NbTaCr (Imma)

This crystal was derived from NbV2 (Fd-3m; itself a constructed crystal) by replacing 50% of the V by Ta in an ordered pattern, then replacing V by Cr.

How was it computed?
r2SCAN: meta-GGA DFT, gave the structure
HSE06: hybrid DFT, relaxed for itself
PBEsol: plane-wave DFT, relaxed for itself

Computing times, on virtual CPUs of a shared Intel Xeon server
Method | k-points | One run
r2SCAN | 9×9×9 | 3.3 min on 1 CPU
PBEsol | 9×9×9 | 2.1 min on 1 CPU
r2SCAN+rVV10 | 9×9×9 | 1.9 min on 1 CPU
HSE06 | 7×7×7 | 2.7 min on 4 CPUs
One run is the wall time to compute the 6-atom cell from scratch, at fixed geometry with those k-points, plus any analysis of its bands, orbitals and charges, which differs between methods.

The properties listed below are for a state with no moment on Cr. HSE06 tends to make a metal's bands too wide and its moments too large, so a GGA is often nearer to measurement. The density of states is a broadened average over interpolated bands, and can be 20% or more from the value at the Fermi level itself.

Where are the atoms?
data_NbTaCr
_symmetry_space_group_name_H-M 'Imma'
_symmetry_Int_Tables_number 74
_cell_length_a 5.039
_cell_length_b 5.426
_cell_length_c 7.182
_cell_angle_alpha 90
_cell_angle_beta 90
_cell_angle_gamma 90
loop_
_atom_site_label
_atom_site_fract_x
_atom_site_fract_y
_atom_site_fract_z
Ta1 0 0 0
Cr1 0.25 0.25 0.75
Nb1 0 0.25 0.3784

What does the calculation predict?
Formation energy (eV/atom): r2SCAN gives 0.139, HSE06 gives 0.371, PBEsol gives 0.069
Volume per atom (Å³): r2SCAN gives 16.36, HSE06 gives 16.25, PBEsol gives 16.02
Bulk modulus (GPa): PBEsol gives 214
Density of states at E_F (states/eV per atom): r2SCAN gives 0.49, HSE06 gives 0.41, PBEsol gives 0.55
Shear modulus (GPa): PBEsol gives 78
Debye temperature from elasticity (K): PBEsol gives 349

It has no band gap in r2SCAN, and the states at the Fermi level are mainly Cr d, Nb d and Ta d. It has none in HSE06 either.

What is known of its stability?
At 0 K, r2SCAN finds no imaginary vibration at the zone centre. In r2SCAN it is unstable against its elements.